Relaxed point defects in Nb2Te3 (C2/m)

Each is one defect in a periodic cell, named by the atoms that it adds and removes. Nearby atoms may have rearranged, and its site needn't be the most stable one. Unless it was free, the lattice is the bulk crystal's, which may come from another functional.

One interstitial Mg atom (MgNb28Te42), relaxed in r2SCAN+rVV10 with the lattice free:
71
Lattice="-5.7045 0 8.8464 -15.4656 0.0003 -0.4186 7.7325 -12.9086 0.2091" pbc="T T T"
Nb -12.124 -3.768 0.83
Nb -4.605 -1.904 0.913
Nb -12.047 -0.001 0.871
Nb -4.391 -9.143 1.039
Nb -4.527 -5.535 0.966
Nb 3.128 -11.007 1.122
Te -10.234 -9.245 1.165
Te -6.675 -7.428 1.206
Nb 3.206 -7.377 1.175
Te -10.126 -5.611 1.244
Te -6.74 -3.746 1.172
Te -14.261 -1.867 1.154
Te -6.736 -0.001 1.167
Te -10.077 -1.895 1.302
Te -6.529 -11.044 1.363
Te 0.993 -9.165 1.382
Te 1.058 -5.483 1.416
Te -2.501 -3.666 1.375
Te -2.608 -0.001 1.381
Te -2.345 -11.016 1.511
Te -2.393 -7.3 1.454
Nb -14.938 -3.747 3.155
Nb -7.34 -1.869 3.218
Nb -14.887 -0.001 3.213
Nb -7.27 -5.561 3.273
Nb 0.393 -11.042 3.427
Nb -7.205 -9.164 3.364
Nb 0.463 -7.35 3.483
Te -12.309 -7.383 3.723
Te -12.266 -3.732 3.795
Te -12.233 -0.001 3.836
Te -4.576 -5.528 3.932
Te -4.638 -1.863 3.912
Te -4.533 -9.179 4.005
Te 3.094 -11.049 4.122
Te -16.524 -1.862 4.477
Te -8.896 -3.732 4.595
Te -8.929 -0.001 4.554
Te -8.791 -11.048 4.687
Te -8.854 -7.383 4.667
Te -1.163 -9.179 4.804
Te -1.121 -5.528 4.876
Nb -13.893 -5.561 5.117
Nb -6.224 -3.747 5.235
Nb -13.822 -1.869 5.172
Nb -6.276 -0.001 5.177
Nb -6.16 -7.35 5.326
Nb -6.09 -11.042 5.381
Nb 1.508 -9.165 5.444
Te -18.554 -0.001 7.008
Te -11.037 -5.611 7.145
Te -11.085 -1.895 7.088
Te -10.928 -9.245 7.224
Te -14.488 -7.428 7.183
Te -14.423 -3.746 7.217
Te -6.901 -1.867 7.236
Te -14.426 -0.001 7.223
Te -3.352 -11.017 7.297
Te 0.832 -11.044 7.445
Te -6.69 -9.165 7.427
Te -3.304 -7.3 7.355
Nb -16.636 -5.534 7.424
Te -6.755 -5.483 7.393
Te -3.195 -3.666 7.434
Nb -16.557 -1.904 7.477
Nb -9.116 -0.001 7.519
Nb -8.903 -7.377 7.633
Nb -9.038 -3.768 7.56
Nb -8.825 -11.007 7.686
Nb -1.306 -9.143 7.769
Mg -5.701 -0.001 8.827
